Relaxed structures: R-3m AgInO2(01-12) on Fm-3m NaF(100)

1 cell of AgInO2(01-12) on 2 of NaF(100), with [2-1-10] along [011]; the film is strained by −1.9% and −2.3% in the plane and +2.6% along its normal. The learned potential PET-MAD placed the film on the substrate, for up to three pairs of terminations. DFT then relaxed up to 6 Å on each side of the interface, with the rest of the substrate held and the rest of the film rigid, and the same atoms of each slab alone.

The interface (9 Ag, 16 F, 9 In, 16 Na and 18 O atoms), relaxed in r2SCAN+rVV10:
68
Lattice="3.2144 0 0 0 6.4288 0 0 0 56" pbc="T T F"
Na 1.608 1.605 7.237
F 0.002 3.213 7.201
Na 1.608 4.819 7.237
F 0.002 6.427 7.201
Na 0.006 0.003 9.511
F 1.615 1.611 9.517
Na 0.006 3.217 9.511
F 1.615 4.825 9.517
F 0 0 11.806
Na 1.607 1.607 11.806
F 0 3.214 11.806
Na 1.607 4.822 11.806
Na 0 0 14.078
F 1.607 1.607 14.078
Na 0 3.214 14.078
F 1.607 4.822 14.078
F 0 0 16.351
Na 1.607 1.607 16.351
F 0 3.214 16.351
Na 1.607 4.822 16.351
F 1.61 1.606 18.636
Na 0.002 3.222 18.642
F 1.61 4.822 18.644
Na 0.002 6.42 18.643
Na 1.612 1.596 20.895
F 0.005 3.25 20.931
F 0.005 6.396 20.942
Na 1.612 4.834 20.96
F 1.613 1.572 23.071
Na 0.005 3.125 23.199
Na 0.006 0.072 23.298
F 1.614 4.902 23.536
O 0.008 3.215 25.381
In 1.615 4.412 25.894
Ag 0.009 1.339 26.179
O 0.008 5.739 26.494
O 1.616 3.952 28.038
Ag 1.617 2.016 28.744
In 0.009 5.21 28.661
O 1.616 0.042 29.335
O 0.009 4.623 30.789
Ag 0.012 2.672 31.43
In 1.616 5.888 31.436
O 0.01 0.725 32.083
O 1.616 5.419 33.578
In 0.009 0.255 34.225
Ag 1.619 3.468 34.218
O 1.617 1.521 34.871
O 0.009 6.215 36.366
In 1.616 1.051 37.013
Ag 0.012 4.264 37.007
O 0.01 2.317 37.66
O 1.616 0.583 39.154
In 0.009 1.847 39.801
Ag 1.619 5.061 39.795
O 1.617 3.113 40.448
O 0.009 1.379 41.943
In 1.616 2.643 42.59
Ag 0.012 5.857 42.583
O 0.01 3.909 43.236
O 1.617 2.051 44.677
Ag 1.623 0.085 45.285
In 0.01 3.288 45.371
O 1.618 4.569 45.968
O 0.009 2.774 47.526
Ag 0.013 0.747 48.038
In 1.617 4.159 48.088
O 0.01 5.246 48.818

The strained slab of R-3m AgInO2(01-12) alone (9 Ag, 9 In and 18 O atoms), relaxed in r2SCAN+rVV10:
36
Lattice="3.2144 0 0 0 6.4288 0 0 0 38.4" pbc="T T F"
O 0.01 3.269 7.406
In 1.617 4.362 8.122
Ag 0.01 1.347 8.197
O 0.01 5.746 8.686
O 1.617 3.941 10.232
In 0.01 5.22 10.846
Ag 1.618 2 10.915
O 1.617 0.037 11.527
O 0.009 4.612 12.976
Ag 0.013 2.662 13.617
In 1.617 5.877 13.623
O 0.01 0.714 14.27
O 1.616 5.409 15.765
In 0.009 0.244 16.412
Ag 1.62 3.458 16.405
O 1.618 1.51 17.058
O 0.009 6.205 18.553
In 1.617 1.04 19.2
Ag 0.013 4.254 19.194
O 0.01 2.306 19.847
O 1.616 0.572 21.341
In 0.009 1.836 21.988
Ag 1.62 5.05 21.982
O 1.618 3.102 22.635
O 0.009 1.368 24.13
In 1.617 2.632 24.777
Ag 0.013 5.846 24.77
O 0.01 3.898 25.423
O 1.617 2.04 26.864
Ag 1.623 0.075 27.472
In 0.01 3.277 27.558
O 1.618 4.559 28.155
O 0.01 2.763 29.713
Ag 0.013 0.736 30.225
In 1.617 4.149 30.275
O 0.01 5.235 31.005
